Relaxed surfaces of Y4CN (Imma)

Miller indices refer to the conventional cell with roughly a = 7.2 Å, b = 7.2 Å, c = 10.1 Å. A slab's termination, or an adsorbate's site, needn't be the most stable one. Unless it was free, the lattice is the bulk crystal's, which may come from another functional.

A (103) slab (8 C, 8 N and 32 Y atoms), relaxed in r2SCAN with the first 17 atoms held:
48
Lattice="7.2232 0 0 -3.6116 11.8867 0 0 0 28.3235" pbc="T T F"
Y -1.806 8.046 12.154
Y 0.127 2.127 12.331
Y 3.485 2.127 12.331
Y 1.806 7.982 12.29
N 1.806 3.779 13.028
Y 0.127 5.431 13.726
Y 3.485 5.431 13.726
Y -1.806 11.463 13.766
Y 1.806 11.399 13.902
C 0 1.077 14.557
C 3.612 1.077 14.557
N 1.806 7.02 14.557
Y 1.806 2.641 15.212
Y 5.417 2.577 15.348
Y 0.127 8.609 15.389
Y 3.485 8.609 15.389
N 1.806 10.261 16.086
Y 1.806 10.428 7.785
Y -1.806 10.34 7.901
C 0.036 11.798 8.615
C 3.575 11.798 8.615
Y 5.417 1.506 9.074
Y 1.806 1.442 9.275
Y -0.108 7.574 9.3
Y 3.72 7.574 9.3
N -1.806 9.182 9.972
Y 5.417 4.959 10.761
Y -0.127 10.826 10.758
Y 3.739 10.826 10.758
Y 1.806 4.874 10.873
C -0.004 6.467 11.449
C 3.616 6.467 11.449
N 1.806 0.543 11.51
Y 3.75 0.046 16.769
Y 7.085 0.046 16.769
Y 1.806 6.037 16.793
Y -1.806 5.993 16.872
N 5.417 1.732 17.536
C 0.028 7.538 17.605
C 3.584 7.538 17.605
Y 1.806 9.06 18.251
Y -0.195 3.115 18.393
Y 3.807 3.115 18.393
Y -1.806 8.956 18.532
N 5.417 4.697 18.889
Y -0.167 6.33 19.771
Y 3.778 6.33 19.771
N -1.806 7.578 20.206

A (314) slab (14 C, 14 N and 56 Y atoms), relaxed in r2SCAN with the first 40 atoms held:
84
Lattice="7.184 0 0 -0.1351 21.6187 0 0 0 29.591" pbc="T T F"
C 1.681 18.613 11.877
N 5.273 18.613 11.877
Y -0.07 13.085 11.956
Y 3.506 13.239 11.996
N 3.564 4.798 12.722
Y 1.618 10.291 12.742
Y 5.428 10.27 12.741
C 3.496 15.608 12.722
Y 1.565 20.946 12.703
Y 5.375 20.925 12.702
Y 3.487 17.976 13.448
Y 7.063 18.13 13.488
Y 3.561 7.075 13.646
N 1.72 12.602 13.567
C 5.312 12.602 13.567
Y 7.137 7.228 13.686
Y 1.875 4.259 14.431
Y 5.249 4.28 14.432
C -0.057 9.597 14.412
Y 1.822 14.914 14.393
Y 5.196 14.935 14.394
N -0.124 20.406 14.412
Y -0.066 11.966 15.139
Y 3.51 12.119 15.179
Y 0.008 1.064 15.337
C 1.759 6.592 15.258
N 5.351 6.592 15.258
Y 3.584 1.218 15.377
C 3.575 3.586 16.103
Y 1.643 8.924 16.084
Y 5.453 8.903 16.083
N 3.507 14.395 16.103
Y 1.561 19.888 16.123
Y 5.371 19.867 16.122
Y 3.565 5.955 16.829
N 1.798 0.581 16.948
C 5.39 0.581 16.948
Y 7.141 6.109 16.869
Y 3.504 16.672 17.028
Y -0.104 16.825 17.067
N 0.061 1.546 8.171
Y 0.026 3.573 8.67
Y 3.545 3.643 8.791
Y 1.678 0.785 9.346
Y 5.552 0.774 9.268
N 3.543 17.012 9.824
N 1.808 3.057 10.234
C 5.362 3.102 10.196
Y 3.506 19.083 10.251
Y 7.061 19.268 10.346
Y 5.226 5.396 11.045
Y 1.866 16.304 10.954
Y 5.159 16.331 11.012
C 7.048 21.576 11.014
Y 1.916 5.371 11.082
N -0.052 10.993 11.61
Y -0.001 2.391 11.778
Y 3.577 2.574 11.861
Y 1.879 2.933 17.725
Y 5.275 2.947 17.761
N 7.127 8.355 17.791
Y 1.824 13.866 17.805
Y 5.195 13.887 17.805
C -0.112 19.215 17.823
Y 3.563 0.062 18.491
Y -0.119 21.584 18.52
N 5.288 16.19 18.632
Y -0.05 10.595 18.726
Y 3.537 10.839 18.696
C 1.704 16.197 18.679
Y 1.596 18.535 19.449
Y 5.363 18.496 19.392
Y 1.628 7.817 19.518
C 3.521 13.202 19.504
Y 5.501 7.756 19.595
Y 3.513 15.576 20.218
Y 7.064 15.682 20.204
N 1.811 10.257 20.319
C 5.257 10.25 20.392
C 0.022 7.736 21.034
Y 1.817 12.498 21.059
Y 5.237 12.528 21.107
Y 3.485 9.567 21.729
Y -0.021 9.698 21.894

A (201) slab (14 C, 14 N and 56 Y atoms), relaxed in r2SCAN with the first 40 atoms held:
84
Lattice="7.2232 0 0 0 21.5169 0 0 0 29.5931" pbc="T T F"
Y 1.806 6.611 12.535
Y 5.417 6.469 12.585
C 0 11.952 12.651
C 3.612 11.952 12.651
Y 1.806 17.435 12.718
Y 5.417 17.293 12.768
N 5.417 4.182 13.496
Y 0.127 9.631 13.471
Y 3.485 9.631 13.471
N 5.417 14.94 13.496
Y 0.127 20.249 13.521
Y 3.485 20.249 13.521
Y 5.417 12.587 14.224
Y 1.806 12.445 14.274
C 0 17.928 14.341
C 3.612 17.928 14.341
Y 5.417 1.894 14.408
Y 1.806 1.752 14.458
Y 3.738 4.708 15.21
Y 7.096 4.708 15.21
N 1.806 10.158 15.186
Y 3.738 15.607 15.161
Y 7.096 15.607 15.161
N 1.806 20.916 15.186
Y 1.806 18.563 15.913
C 0 2.387 16.03
C 3.612 2.387 16.03
Y 5.417 18.421 15.964
Y 5.417 7.728 16.147
Y 1.806 7.87 16.097
Y 0.127 0.066 16.85
Y 3.485 0.066 16.85
N 5.417 5.375 16.875
Y 0.127 10.684 16.9
Y 3.485 10.684 16.9
N 5.417 16.134 16.875
Y 5.417 3.022 17.603
Y 1.806 2.88 17.653
C 0 8.363 17.72
C 3.612 8.363 17.72
Y 1.806 20.98 7.815
Y 5.417 20.993 7.808
Y 3.723 2.304 8.536
Y 7.112 2.304 8.536
C 3.619 21.504 9.305
C 7.216 21.504 9.305
Y 5.417 5.329 9.379
Y 1.806 5.469 9.357
N 5.417 2.999 10.148
Y 0.123 19.19 10.139
Y 3.488 19.19 10.139
Y 0.111 8.315 10.217
Y 3.501 8.315 10.217
Y 5.417 0.654 10.918
C 3.615 5.992 10.924
C 7.22 5.992 10.924
Y 1.806 0.483 10.959
Y 1.806 11.32 11.075
Y 5.417 11.439 11.054
Y 3.745 3.658 11.784
Y 7.09 3.658 11.784
N 1.806 8.974 11.817
N 1.806 19.705 11.81
Y 3.727 14.301 11.887
Y 7.107 14.301 11.887
Y 5.417 13.906 17.788
Y 1.806 13.702 17.859
N 1.806 0.753 17.979
N 1.806 11.323 18.545
Y 3.774 6.035 18.564
Y 7.061 6.035 18.564
Y 3.769 16.756 18.618
Y 7.066 16.756 18.618
Y 1.806 9.001 19.245
Y 5.417 8.765 19.413
C 0.003 14.364 19.455
C 3.609 14.364 19.455
N 5.417 6.651 19.748
N 5.417 16.879 19.972
Y 0.152 12.007 20.268
Y 3.46 12.007 20.268
Y 5.417 15.009 20.911
Y 1.806 14.77 20.996
N 1.806 12.715 21.422

A (301) slab (10 C, 10 N and 40 Y atoms), relaxed in r2SCAN with the first 24 atoms held:
60
Lattice="7.2232 0 0 -3.6116 15.6325 0 0 0 28.5931" pbc="T T F"
C 0 5.758 12.301
C 3.612 5.758 12.301
N -1.806 13.575 12.301
Y -0.127 3.362 12.865
Y 3.738 3.362 12.865
Y 1.806 11.055 12.994
Y -1.806 11.202 12.959
N 1.806 8.638 13.463
Y 1.806 6.22 13.933
Y 5.417 6.073 13.967
Y -0.127 13.913 14.062
Y 3.738 13.913 14.062
N 5.417 3.701 14.626
C 0 11.517 14.626
C 3.612 11.517 14.626
Y 0.127 9.121 15.19
Y 3.485 9.121 15.19
Y 1.806 1.181 15.319
Y 5.417 1.328 15.285
N -1.806 14.396 15.789
Y 1.806 11.832 16.292
Y -1.806 11.979 16.258
Y -0.127 4.039 16.387
Y 3.738 4.039 16.387
N 5.417 1.748 8.178
Y 1.806 15.288 8.365
Y -1.806 15.169 8.475
Y -0.149 2.336 9.396
Y 3.761 2.336 9.396
C -3.58 15.538 9.989
C -0.031 15.538 9.989
N 1.806 7.668 10.471
Y 1.806 5.538 10.593
Y -0.125 13.184 10.607
Y 3.736 13.184 10.607
Y 5.417 5.276 10.718
N 5.417 2.909 11.156
Y 5.417 0.437 11.635
Y 1.806 0.266 11.707
Y 0.165 8.213 11.688
Y 3.447 8.213 11.688
C -0.005 1.612 16.984
C 3.616 1.612 16.984
N 1.806 9.467 16.957
Y -0.12 14.839 17.453
Y 3.732 14.839 17.453
Y 5.417 6.901 17.587
Y 1.806 7.11 17.596
N 5.417 4.51 18.082
Y 1.806 1.958 18.611
Y 5.417 2.079 18.589
Y 0.154 9.837 18.769
Y 3.458 9.837 18.769
C -0.042 7.337 19.301
C 3.653 7.337 19.301
Y -0.115 4.972 19.756
Y 3.726 4.972 19.756
N 1.806 9.774 20.125
Y 5.417 7.678 20.825
Y 1.806 7.822 20.87

A (314) slab (14 C, 14 N and 56 Y atoms), relaxed in r2SCAN with the first 40 atoms held:
84
Lattice="7.184 0 0 -0.1351 21.6187 0 0 0 29.591" pbc="T T F"
Y 3.487 17.976 12.524
N 1.72 12.602 12.643
C 5.312 12.602 12.643
Y 7.063 18.13 12.563
Y 3.561 7.075 12.722
Y 7.137 7.228 12.762
Y 1.875 4.259 13.507
Y 5.249 4.28 13.508
C -0.057 9.597 13.488
Y 1.822 14.914 13.468
Y 5.196 14.935 13.469
N -0.124 20.406 13.488
Y -0.066 11.966 14.214
C 1.759 6.592 14.333
N 5.351 6.592 14.333
Y 3.51 12.119 14.254
Y 0.008 1.064 14.412
Y 3.584 1.218 14.452
C 3.575 3.586 15.179
Y 1.643 8.924 15.16
Y 5.453 8.903 15.159
N 3.507 14.395 15.179
Y 1.561 19.888 15.198
Y 5.371 19.867 15.197
Y 3.565 5.955 15.905
Y 7.141 6.109 15.945
N 1.798 0.581 16.024
C 5.39 0.581 16.024
Y 3.504 16.672 16.103
Y -0.104 16.825 16.143
Y 1.9 2.892 16.849
Y 5.275 2.913 16.851
N -0.045 8.385 16.869
Y 1.819 13.856 16.888
Y 5.193 13.877 16.889
C -0.113 19.194 16.869
Y 3.589 0.098 17.635
Y -0.123 21.562 17.595
C 1.703 16.189 17.714
N 5.295 16.189 17.714
Y 0.014 3.556 7.856
Y 3.542 3.567 7.851
Y 1.72 0.733 8.52
Y 5.457 0.719 8.477
N 1.764 3.019 9.338
C 5.383 3.038 9.291
Y 3.501 19.14 9.405
Y 7.052 19.258 9.369
Y 1.889 5.323 10.141
Y 5.223 5.358 10.107
Y 1.789 16.274 10.136
C 7.044 21.61 10.088
Y 5.206 16.315 10.193
Y -0.005 2.364 10.909
Y 3.557 2.541 10.941
C 1.675 18.603 10.909
N 5.281 18.617 10.954
Y -0.045 13.126 11.103
Y 3.503 13.223 11.068
N 3.567 4.83 11.805
Y 5.422 10.244 11.832
C 3.498 15.588 11.76
Y 1.555 20.94 11.784
Y 5.375 20.92 11.782
Y 1.645 10.262 11.869
Y 7.117 10.589 17.81
Y 3.53 10.818 17.842
N 3.57 2.189 17.981
Y 5.519 7.73 18.643
Y 1.626 7.801 18.569
C 3.514 13.232 18.581
Y 1.515 18.502 18.636
Y 5.409 18.474 18.576
Y 3.504 15.549 19.244
Y 7.062 15.724 19.347
N 1.74 10.199 19.376
C 5.31 10.151 19.453
N 7.023 17.796 19.768
C 0.036 7.648 20.103
Y 1.842 12.456 20.27
Y 5.126 12.458 20.362
Y -0.024 9.625 20.925
Y 3.465 9.628 20.889
N 3.435 11.634 21.454

A (103) slab (8 C, 8 N and 32 Y atoms), relaxed in r2SCAN with the first 16 atoms held:
48
Lattice="7.2232 0 0 -3.6116 11.8867 0 0 0 27.4918" pbc="T T F"
Y -1.806 8.046 12.154
Y 0.127 2.127 12.331
Y 3.485 2.127 12.331
Y 1.806 7.982 12.29
N 1.806 3.779 13.028
Y 0.127 5.431 13.726
Y 3.485 5.431 13.726
Y -1.806 11.463 13.766
Y 1.806 11.399 13.902
C 0 1.077 14.557
C 3.612 1.077 14.557
N 1.806 7.02 14.557
Y 1.806 2.641 15.212
Y 5.417 2.577 15.348
Y 0.127 8.609 15.389
Y 3.485 8.609 15.389
Y 1.806 10.534 7.72
Y -1.806 10.408 7.887
C 0.03 11.851 8.601
C 3.581 11.851 8.601
N -1.806 6.301 8.876
Y 5.417 1.544 9.113
Y -0.156 7.567 9.235
Y 3.768 7.567 9.235
Y 1.806 1.486 9.28
N -1.806 9.242 9.954
Y 5.417 5.006 10.586
Y -0.128 10.853 10.734
Y 3.74 10.853 10.734
Y 1.806 4.894 10.893
N 1.806 0.558 11.509
C 0.041 6.48 11.516
C 3.571 6.48 11.516
N 1.806 10.277 16.152
Y 3.747 0.044 16.779
Y 7.087 0.044 16.779
Y -1.806 5.973 16.841
Y 1.806 6.024 16.818
N 5.417 1.732 17.532
C 0.001 7.537 17.637
C 3.61 7.537 17.637
Y 1.806 9.069 18.288
Y -0.198 3.143 18.381
Y 3.809 3.143 18.381
Y -1.806 8.989 18.396
N 5.417 4.727 18.918
Y -0.136 6.326 19.664
Y 3.748 6.326 19.664

A (301) slab (10 C, 10 N and 40 Y atoms), relaxed in r2SCAN with the first 24 atoms held:
60
Lattice="7.2232 0 0 -3.6116 15.6325 0 0 0 28.5931" pbc="T T F"
Y -0.127 3.362 12.206
Y 3.738 3.362 12.206
Y 1.806 11.055 12.335
Y -1.806 11.202 12.301
N 1.806 8.638 12.804
Y 5.417 6.073 13.308
Y 1.806 6.22 13.274
Y -0.127 13.913 13.403
Y 3.738 13.913 13.403
N 5.417 3.701 13.967
C 0 11.517 13.967
C 3.612 11.517 13.967
Y 0.127 9.121 14.531
Y 3.485 9.121 14.531
Y 5.417 1.328 14.626
Y 1.806 1.181 14.66
N -1.806 14.396 15.13
Y 1.806 11.832 15.634
Y -1.806 11.979 15.599
Y -0.127 4.039 15.728
Y 3.738 4.039 15.728
C 0 1.643 16.292
C 3.612 1.643 16.292
N 1.806 9.459 16.292
Y -1.806 15.255 7.81
Y 1.806 15.269 7.805
Y -0.112 2.367 8.832
Y 3.723 2.367 8.832
C 0.007 15.614 9.349
C 3.604 15.614 9.349
Y -0.124 13.222 9.926
Y 3.736 13.222 9.926
Y 5.417 5.28 9.998
Y 1.806 5.425 9.998
N 5.417 2.886 10.513
Y 1.806 0.294 11.045
Y 5.417 0.472 11.024
Y 0.116 8.185 11.136
Y 3.495 8.185 11.136
C -0.006 5.785 11.604
C 3.618 5.785 11.604
N -1.806 13.556 11.642
Y -0.169 14.814 16.903
Y 3.78 14.814 16.903
Y 5.417 6.933 17.004
Y 1.806 7.145 16.956
N 5.417 4.488 17.431
Y 5.417 2.102 17.869
Y 1.806 1.855 18.002
Y 0.157 9.894 18.091
Y 3.454 9.894 18.091
N -1.806 15.361 18.125
C -0.004 7.419 18.662
C 3.615 7.419 18.662
Y -0.151 4.989 19.219
Y 3.763 4.989 19.219
N 1.806 9.866 19.45
Y 5.417 7.657 20.238
Y 1.806 7.905 20.179
N 5.417 5.566 20.441

A (132) slab (10 C, 10 N and 40 Y atoms), relaxed in r2SCAN with the first 30 atoms held:
60
Lattice="7.184 0 0 0.0124 17.56 0 0 0 27.7855" pbc="T T F"
Y 3.545 4.435 11.67
C 3.553 0.003 11.81
Y 7.152 4.516 11.807
N 7.151 8.783 11.81
Y 7.149 13.05 11.813
Y 3.573 13.13 11.95
Y 1.652 7.276 12.772
Y 5.462 7.283 12.792
C 1.772 11.709 12.851
N 5.364 11.709 12.851
Y 1.891 16.142 12.93
Y 5.265 16.135 12.91
Y 7.154 10.288 13.751
Y 3.562 1.342 13.894
C 7.162 5.855 13.891
Y 3.578 10.368 13.889
N 3.576 14.635 13.891
Y 7.17 1.422 14.031
N 1.776 0.001 14.932
C 5.368 0.001 14.932
Y 1.887 13.135 14.873
Y 5.262 13.128 14.853
Y 1.678 4.427 14.991
Y 5.488 4.434 15.011
Y 3.579 16.14 15.833
N 7.173 2.928 15.973
Y 7.171 7.195 15.975
C 3.587 11.708 15.973
Y 7.187 16.221 15.97
Y 3.595 7.275 16.113
Y 7.09 1.34 7.808
Y 3.54 1.453 7.917
Y 5.221 4.445 8.739
C 1.683 0.111 8.823
Y 1.841 4.426 8.819
N 5.383 0.129 8.864
Y 7.13 16.242 9.635
N 3.537 2.943 9.736
Y 3.518 7.198 9.786
Y 3.555 16.293 9.751
Y 7.153 7.29 9.878
C 5.346 5.868 10.736
Y 1.849 1.47 10.788
Y 5.226 1.481 10.783
N 1.755 5.847 10.784
Y 1.643 10.263 10.861
Y 5.468 10.273 10.929
Y 1.682 1.426 16.881
Y 5.559 1.412 17.004
C 1.755 5.836 17.026
N 5.434 5.876 16.973
Y 1.975 10.37 17.066
Y 5.205 10.417 17.079
C 0.076 0.147 17.622
N 3.604 8.89 17.795
Y 7.162 4.502 17.9
Y 3.639 4.625 18.12
Y 5.287 7.478 18.929
Y 1.995 7.434 19.022
C 3.691 6.211 19.652
